Relaxed structures: I-42m Cu2CdSnTe4(001) on F-43m ZnTe(110)

2 cells of Cu2CdSnTe4(001) on 3 of ZnTe(110), with [010] along [001]; the film is strained by +3.9% and −2.1% in the plane and −1.1% along its normal. The learned potential PET-MAD placed the film on the substrate, for up to three pairs of terminations. DFT then relaxed up to 6 Å on each side of the interface, with the rest of the substrate held and the rest of the film rigid, and the same atoms of each slab alone.

The interface (8 Cd, 16 Cu, 8 Sn, 59 Te and 27 Zn atoms), relaxed in r2SCAN+rVV10:
118
Lattice="0 6.0853 0 -12.909 0 0 0 0 56" pbc="T T F"
Te -10.761 4.4 6.778
Te -6.458 4.4 6.778
Te -2.155 4.4 6.778
Zn -8.611 5.62 7.506
Zn -4.308 5.62 7.506
Zn -0.005 5.62 7.506
Zn -10.759 3.059 9.039
Zn -6.456 3.059 9.039
Zn -2.153 3.059 9.039
Te -8.609 1.528 9.143
Te -4.306 1.528 9.143
Te -0.003 1.528 9.143
Te -10.757 4.547 11.247
Te -6.454 4.547 11.247
Te -2.151 4.547 11.247
Zn -8.605 6.075 11.29
Zn -4.302 6.075 11.29
Zn 0.001 6.075 11.29
Te -8.606 1.521 13.413
Te -4.303 1.521 13.413
Te 0 1.521 13.413
Zn -10.758 3.043 13.413
Zn -6.455 3.043 13.413
Zn -2.151 3.043 13.413
Zn -8.606 0 15.564
Zn -4.303 0 15.564
Zn 0 0 15.564
Te -10.758 4.564 15.564
Te -6.455 4.564 15.564
Te -2.151 4.564 15.564
Te -8.606 1.521 17.716
Te -4.303 1.521 17.716
Te 0 1.521 17.716
Zn -10.758 3.043 17.716
Zn -6.455 3.043 17.716
Zn -2.151 3.043 17.716
Zn -12.894 6.061 19.831
Zn -4.316 6.073 19.85
Zn -8.594 0.006 19.864
Te -6.456 4.544 19.891
Te -10.743 4.555 19.872
Te -2.15 4.559 19.857
Te -12.88 1.501 21.975
Te -4.301 1.529 21.997
Te -8.608 1.579 21.993
Zn -2.125 3.006 21.99
Zn -10.766 3.091 22.079
Zn -6.442 3.088 22.125
Zn -12.881 5.656 23.68
Zn -4.231 5.711 23.741
Zn -8.669 5.774 23.741
Te -2.111 4.324 24.244
Te -10.753 4.395 24.342
Te -6.467 4.558 24.311
Cu -1.259 4.075 26.808
Cu -7.317 4.172 26.88
Te -12.373 2.448 27.294
Te -9.099 5.811 27.374
Te -5.775 2.35 27.463
Te -2.793 5.875 27.529
Cd -10.752 4.1 28.987
Cd -4.293 4.091 29.145
Sn -7.488 1.067 29.224
Sn -1.024 1.115 29.204
Te -9.117 2.641 30.852
Te -2.628 2.621 30.914
Te -12.325 5.619 30.851
Te -5.895 5.626 30.922
Cu -10.719 1.086 32.185
Cu -4.265 1.086 32.185
Cu -7.492 4.126 32.212
Cu -1.038 4.126 32.212
Te -12.312 2.611 33.515
Te -5.857 2.611 33.515
Te -9.127 5.643 33.514
Te -2.672 5.643 33.514
Sn -10.719 4.126 35.249
Sn -4.264 4.126 35.249
Cd -7.493 1.085 35.259
Cd -1.039 1.085 35.259
Te -9.132 2.618 36.994
Te -2.678 2.618 36.994
Te -12.306 5.637 36.99
Te -5.852 5.637 36.99
Cu -10.719 1.083 38.321
Cu -4.265 1.083 38.321
Cu -7.492 4.128 38.293
Cu -1.037 4.128 38.293
Te -12.354 2.6 39.622
Te -5.899 2.6 39.622
Te -9.085 5.654 39.623
Te -2.63 5.654 39.623
Sn -7.491 1.084 41.357
Sn -1.037 1.084 41.357
Cd -10.721 4.128 41.367
Cd -4.266 4.128 41.367
Te -9.079 2.595 43.098
Te -2.625 2.595 43.098
Te -12.359 5.66 43.102
Te -5.905 5.66 43.102
Cu -10.719 1.086 44.401
Cu -4.265 1.086 44.401
Cu -7.492 4.126 44.429
Cu -1.038 4.126 44.429
Te -12.312 2.602 45.723
Te -5.857 2.602 45.723
Te -9.132 5.65 45.722
Te -2.678 5.65 45.722
Cd -7.497 1.077 47.505
Cd -1.042 1.077 47.505
Sn -10.717 4.121 47.452
Sn -4.263 4.121 47.452
Cu -10.71 1.109 49.234
Cu -4.256 1.109 49.234
Te -8.988 2.813 49.208
Te -2.533 2.813 49.208
Te -12.412 5.471 49.21
Te -5.958 5.471 49.21

The strained slab of I-42m Cu2CdSnTe4(001) alone (8 Cd, 16 Cu, 8 Sn and 32 Te atoms), relaxed in r2SCAN+rVV10:
64
Lattice="0 6.0853 0 -12.909 0 0 0 0 35.84" pbc="T T F"
Te -12.237 2.419 7.012
Te -5.781 2.418 7.012
Cu -7.491 4.126 6.985
Cu -1.039 4.126 6.983
Te -9.197 5.838 7.012
Te -2.744 5.839 7.012
Cd -10.715 4.128 8.725
Cd -4.26 4.127 8.725
Sn -7.487 1.083 8.785
Sn -1.033 1.083 8.785
Te -9.08 2.615 10.507
Te -2.626 2.615 10.507
Te -12.345 5.642 10.508
Te -5.891 5.642 10.508
Cu -10.713 1.088 11.802
Cu -4.258 1.088 11.802
Cu -7.486 4.128 11.83
Cu -1.031 4.128 11.83
Te -12.306 2.613 13.132
Te -5.851 2.613 13.132
Te -9.12 5.645 13.131
Te -2.666 5.645 13.131
Cd -7.487 1.087 14.876
Cd -1.033 1.087 14.876
Sn -10.713 4.128 14.866
Sn -4.258 4.128 14.866
Te -9.126 2.62 16.611
Te -2.671 2.62 16.611
Te -12.3 5.639 16.607
Te -5.846 5.639 16.607
Cu -10.713 1.086 17.938
Cu -4.259 1.086 17.938
Cu -7.486 4.13 17.91
Cu -1.031 4.13 17.91
Te -12.348 2.603 19.239
Te -5.893 2.603 19.239
Te -9.078 5.656 19.24
Te -2.624 5.656 19.24
Sn -7.485 1.086 20.974
Sn -1.031 1.086 20.974
Cd -10.714 4.13 20.985
Cd -4.26 4.13 20.985
Te -9.073 2.597 22.715
Te -2.619 2.597 22.715
Te -12.353 5.663 22.72
Te -5.899 5.663 22.72
Cu -10.713 1.088 24.019
Cu -4.258 1.088 24.019
Cu -7.486 4.128 24.046
Cu -1.031 4.128 24.046
Te -12.305 2.604 25.341
Te -5.851 2.604 25.341
Te -9.126 5.652 25.34
Te -2.672 5.652 25.34
Cd -7.491 1.079 27.123
Cd -1.036 1.079 27.123
Sn -10.711 4.123 27.07
Sn -4.257 4.123 27.07
Te -8.981 2.816 28.825
Te -2.527 2.816 28.825
Te -12.406 5.473 28.828
Te -5.952 5.473 28.828
Cu -10.704 1.111 28.851
Cu -4.25 1.111 28.851
